Relaxed structures from a DFT study of the reaction O-H* + SiMe3(NMe2) → O-SiMe3* + HNMe2 (first ligand exchange) on hydroxylated monoclinic HfO2(001), with 7.6 bridging OH per nm²

They can include metastable forms and reference structures, such as a clean host or a free molecule. Learned potentials proposed many of the starting structures, and made any amorphous part.

A slab (C3H24Hf32O72Si), relaxed in r2SCAN+rVV10 with the first 36 atoms held:
132
Lattice="10.179 0 0 0 10.3684 0 0 0 30" pbc="T T F"
H 3.292 1.962 6
H 8.381 1.962 6.001
H 3.289 7.146 6
H 8.379 7.145 6
O 3.831 1.323 6.473
O 8.92 1.323 6.473
O 3.829 6.508 6.472
O 8.919 6.507 6.472
H 0.565 0.193 6.641
H 5.654 0.192 6.641
H 0.564 5.377 6.64
H 5.653 5.374 6.643
O 4.339 3.886 6.775
O 9.429 3.885 6.775
O 4.34 9.069 6.774
O 9.429 9.069 6.774
O 1.188 0.791 7.1
O 6.277 0.791 7.099
O 1.187 5.975 7.099
O 6.276 5.973 7.1
Hf 2.993 4.966 7.691
Hf 8.083 4.966 7.691
Hf 2.994 10.15 7.691
Hf 8.083 10.15 7.691
Hf 5.069 2.405 7.925
Hf 10.159 2.406 7.925
Hf 5.069 7.59 7.924
Hf 10.158 7.59 7.924
O 1.733 3.438 8.218
O 6.823 3.437 8.218
O 1.733 8.621 8.218
O 6.823 8.621 8.218
O 3.591 1.225 9.029
O 8.681 1.225 9.029
O 3.591 6.409 9.028
O 8.681 6.409 9.028
O 4.034 3.887 9.312
O 9.123 3.887 9.313
O 4.034 9.071 9.311
O 9.124 9.072 9.312
O 0.814 1.644 9.836
O 5.904 1.643 9.835
O 0.815 6.827 9.834
O 5.905 6.827 9.835
Hf 2.463 2.77 10.202
Hf 7.552 2.771 10.204
Hf 2.463 7.956 10.202
Hf 7.552 7.955 10.201
Hf 4.699 0.217 10.656
Hf 9.789 0.218 10.656
Hf 4.7 5.401 10.656
Hf 9.79 5.401 10.655
O 1.298 4.256 10.947
O 1.299 9.446 10.944
O 6.387 9.443 10.946
O 6.388 4.258 10.95
O 3.13 1.327 11.598
O 8.219 1.328 11.597
O 3.131 6.511 11.596
O 8.22 6.51 11.595
O 3.625 3.837 11.879
O 8.711 3.839 11.882
O 3.623 9.024 11.876
O 8.712 9.023 11.875
O 0.359 0.902 12.539
O 5.451 0.903 12.535
O 0.362 6.083 12.531
O 5.452 6.087 12.535
Hf 2.056 4.946 12.82
Hf 7.146 4.949 12.823
Hf 2.056 10.133 12.82
Hf 7.146 10.133 12.818
Hf 4.288 2.399 13.275
Hf 9.376 2.402 13.276
Hf 4.286 7.584 13.272
Hf 9.381 7.58 13.268
O 0.86 3.507 13.629
O 5.956 3.503 13.63
O 0.868 8.68 13.612
O 5.953 8.692 13.624
O 2.713 1.281 14.172
O 7.802 1.282 14.173
O 2.71 6.464 14.168
O 7.806 6.472 14.168
O 3.171 3.946 14.439
O 3.174 9.132 14.437
O 8.266 9.132 14.435
O 8.264 3.957 14.451
O 5.001 1.755 15.278
O 10.078 1.77 15.279
O 10.086 6.94 15.268
O 4.991 6.952 15.264
Hf 1.674 2.764 15.545
Hf 1.678 7.942 15.538
Hf 6.768 7.943 15.536
Hf 6.766 2.763 15.552
Hf 3.745 0.211 15.793
Hf 8.84 0.206 15.782
Hf 3.747 5.399 15.789
Hf 8.827 5.407 15.805
O 0.476 4.394 16.343
O 5.568 4.399 16.332
O 0.515 9.615 16.281
O 5.575 9.588 16.341
O 2.388 1.287 16.718
O 7.471 1.27 16.717
H 6.198 5.057 16.712
O 7.384 6.417 16.684
O 2.401 6.478 16.717
H 1.132 10.249 16.706
H 6.211 10.246 16.701
H 1.091 4.996 16.81
O 2.917 3.847 16.994
O 8.018 3.837 17.009
O 2.926 9.027 16.997
O 8.074 8.97 16.963
H 8.591 3.193 17.432
H 3.452 3.205 17.467
H 3.463 8.38 17.46
H 0.172 7.206 18.13
Si 8.357 8.653 18.571
H 8.971 6.249 18.729
C 9.505 7.197 18.824
H 10.147 0.005 18.877
H 6.23 7.463 18.981
H 8.53 0.698 19.134
H 6.053 9.196 19.314
C 9.154 10.184 19.296
C 6.723 8.338 19.413
H 9.936 7.229 19.829
H 9.286 10.066 20.375
H 6.863 8.145 20.48
